Relaxed structures: Fm-3m Au(111) on Pbcn BiVO4(010)

10 cells of Au(111) on 3 of BiVO4(010), with [1-21] along [001]; the film is strained by +4.4% and +3.5% in the plane and −5.1% along its normal. The learned potential PET-MAD placed the film on the substrate, for up to three pairs of terminations. DFT then relaxed up to 6 Å on each side of the interface, with the rest of the substrate held and the rest of the film rigid, and the same atoms of each slab alone.

The interface (Au50Bi24O96V24), relaxed in r2SCAN+rVV10:
194
Lattice="0 5.2567 0 -15.0413 0 0 0 0 48" pbc="T T F"
O -11.775 0.197 7.084
O -6.762 0.197 7.084
O -1.748 0.197 7.084
O -13.301 2.43 7.091
O -8.287 2.43 7.091
O -3.273 2.43 7.091
V -12.535 1.311 8.04
V -7.521 1.311 8.04
V -2.508 1.311 8.04
Bi -10.027 3.939 8.059
Bi -5.013 3.939 8.059
Bi 0.001 3.939 8.059
O -13.811 0.415 8.958
O -8.797 0.415 8.958
O -3.784 0.415 8.958
O -11.254 2.207 8.953
O -6.24 2.207 8.953
O -1.226 2.207 8.953
O -13.842 3.08 9.804
O -8.829 3.08 9.804
O -3.815 3.08 9.804
O -11.226 4.799 9.801
O -6.212 4.799 9.801
O -1.198 4.799 9.801
V -12.535 3.944 10.641
V -7.521 3.944 10.641
V -2.508 3.944 10.641
Bi -10.028 1.316 10.751
Bi -5.014 1.316 10.751
Bi 0 1.316 10.751
O -11.82 2.84 11.674
O -6.806 2.84 11.674
O -1.792 2.84 11.674
O -13.249 5.048 11.675
O -8.235 5.048 11.675
O -3.222 5.048 11.675
O -10.765 0.214 13.031
O -5.751 0.214 13.031
O -0.737 0.214 13.031
O -14.304 2.415 13.031
O -9.29 2.415 13.031
O -4.276 2.415 13.031
Bi -12.534 3.942 13.925
Bi -7.521 3.942 13.925
Bi -2.507 3.942 13.925
V -10.027 1.314 14.078
V -5.014 1.314 14.078
V 0 1.314 14.078
O -13.762 0.438 14.934
O -8.749 0.438 14.934
O -3.735 0.438 14.934
O -11.306 2.19 14.934
O -6.293 2.19 14.934
O -1.279 2.19 14.934
O -13.762 3.066 15.743
O -8.749 3.066 15.743
O -3.735 3.066 15.743
O -11.306 4.819 15.743
O -6.293 4.819 15.743
O -1.279 4.819 15.743
V -10.027 3.942 16.599
V -5.014 3.942 16.599
V 0 3.942 16.599
Bi -12.534 1.314 16.751
Bi -7.521 1.314 16.751
Bi -2.507 1.314 16.751
O -10.765 2.842 17.646
O -5.751 2.842 17.646
O -0.737 2.842 17.646
O -14.304 5.043 17.646
O -9.29 5.043 17.646
O -4.276 5.043 17.646
O -11.797 0.214 18.993
O -6.783 0.214 18.993
O -1.77 0.214 18.993
O -13.272 2.415 18.993
O -8.258 2.415 18.993
O -3.244 2.415 18.993
Bi -10.027 3.942 19.888
Bi -5.014 3.942 19.888
Bi 0 3.942 19.888
V -12.534 1.314 20.041
V -7.521 1.314 20.041
V -2.507 1.314 20.041
O -13.813 0.438 20.896
O -8.799 0.438 20.896
O -3.786 0.438 20.896
O -11.256 2.19 20.896
O -6.242 2.19 20.896
O -1.228 2.19 20.896
O -13.813 3.066 21.706
O -8.799 3.066 21.706
O -3.786 3.066 21.706
O -11.256 4.819 21.706
O -6.242 4.819 21.706
O -1.228 4.819 21.706
V -12.534 3.942 22.561
V -7.521 3.942 22.561
V -2.507 3.942 22.561
Bi -10.027 1.314 22.714
Bi -5.014 1.314 22.714
Bi 0 1.314 22.714
O -11.797 2.842 23.609
O -6.783 2.842 23.609
O -1.77 2.842 23.609
O -13.272 5.043 23.609
O -8.258 5.043 23.609
O -3.244 5.043 23.609
O -5.732 0.211 24.936
O -9.308 2.417 24.942
O -10.768 0.22 24.98
O -0.73 0.217 24.979
O -14.311 2.411 24.986
O -4.274 2.409 24.982
Bi -7.514 3.949 25.838
Bi -12.534 3.944 25.891
Bi -2.494 3.957 25.888
V -10.029 1.33 25.997
V -5.01 1.298 25.995
V 0 1.313 26.024
O -8.742 0.445 26.838
O -6.286 2.196 26.838
O -13.739 0.444 26.868
O -3.719 0.456 26.867
O -11.307 2.189 26.872
O -1.289 2.199 26.869
O -8.707 3.057 27.635
O -6.309 4.85 27.607
O -13.742 3.054 27.697
O -11.329 4.813 27.745
O -1.275 4.857 27.663
O -3.691 3.099 27.774
V -9.979 3.94 28.544
V -15.038 3.96 28.526
V -5.054 3.98 28.548
Bi -7.511 1.327 28.576
Bi -12.514 1.306 28.668
Bi -2.512 1.348 28.665
O -10.62 2.76 29.536
O -0.766 2.833 29.511
O -5.851 2.879 29.522
O -14.302 5.109 29.511
O -9.206 5.06 29.518
O -4.443 5.178 29.537
Au -2.29 0.098 31.841
Au -12.841 2.657 31.847
Au -14.333 0.045 31.9
Au -8.272 0.01 31.865
Au -11.437 0.066 31.865
Au -5.295 0.132 31.901
Au -9.847 2.585 31.899
Au -6.894 2.656 31.86
Au -3.708 2.69 31.872
Au -0.814 2.657 31.897
Au -14.339 1.797 34.126
Au -11.334 1.788 34.149
Au -8.328 1.79 34.12
Au -5.304 1.849 34.117
Au -12.84 4.394 34.138
Au -9.839 4.424 34.085
Au -6.794 4.435 34.106
Au -3.803 4.438 34.117
Au -0.804 4.428 34.112
Au -2.294 1.792 34.153
Au -12.831 0.912 36.362
Au -9.822 0.912 36.362
Au -6.814 0.912 36.362
Au -3.806 0.912 36.362
Au -0.797 0.912 36.362
Au -14.335 3.54 36.362
Au -11.326 3.54 36.362
Au -8.318 3.54 36.362
Au -5.31 3.54 36.362
Au -2.302 3.54 36.362
Au -14.335 0.029 38.611
Au -11.326 0.029 38.611
Au -8.318 0.029 38.611
Au -5.31 0.029 38.611
Au -2.302 0.029 38.611
Au -12.831 2.658 38.611
Au -9.822 2.658 38.611
Au -6.814 2.658 38.611
Au -3.806 2.658 38.611
Au -0.798 2.658 38.611
Au -14.334 1.778 40.901
Au -11.326 1.778 40.901
Au -8.317 1.778 40.901
Au -5.309 1.778 40.901
Au -2.301 1.778 40.901
Au -12.83 4.406 40.901
Au -9.822 4.406 40.901
Au -6.813 4.406 40.901
Au -3.805 4.406 40.901
Au -0.797 4.406 40.901

The strained slab of Fm-3m Au(111) alone (Au50), relaxed in r2SCAN+rVV10:
50
Lattice="0 5.2567 0 -15.0413 0 0 0 0 22.4" pbc="T T F"
Au -14.346 0.058 6.7
Au -11.338 0.058 6.7
Au -8.329 0.058 6.7
Au -5.321 0.058 6.7
Au -2.313 0.058 6.7
Au -12.842 2.687 6.7
Au -9.833 2.687 6.7
Au -6.825 2.687 6.7
Au -3.817 2.687 6.7
Au -0.809 2.687 6.7
Au -14.347 1.809 8.957
Au -11.339 1.809 8.957
Au -8.331 1.809 8.957
Au -5.322 1.809 8.957
Au -2.314 1.809 8.957
Au -12.843 4.437 8.957
Au -9.835 4.437 8.957
Au -6.827 4.437 8.957
Au -3.818 4.437 8.957
Au -0.81 4.437 8.957
Au -12.844 0.922 11.197
Au -9.836 0.922 11.197
Au -6.827 0.922 11.197
Au -3.819 0.922 11.197
Au -0.811 0.922 11.197
Au -14.348 3.55 11.197
Au -11.34 3.55 11.197
Au -8.332 3.55 11.197
Au -5.323 3.55 11.197
Au -2.315 3.55 11.197
Au -14.348 0.04 13.447
Au -11.34 0.04 13.447
Au -8.332 0.04 13.447
Au -5.324 0.04 13.447
Au -2.315 0.04 13.447
Au -12.844 2.668 13.447
Au -9.836 2.668 13.447
Au -6.828 2.668 13.447
Au -3.819 2.668 13.447
Au -0.811 2.668 13.447
Au -14.348 1.788 15.736
Au -11.339 1.788 15.736
Au -8.331 1.788 15.736
Au -5.323 1.788 15.736
Au -2.314 1.788 15.736
Au -12.843 4.416 15.736
Au -9.835 4.416 15.736
Au -6.827 4.416 15.736
Au -3.819 4.416 15.736
Au -0.81 4.416 15.736
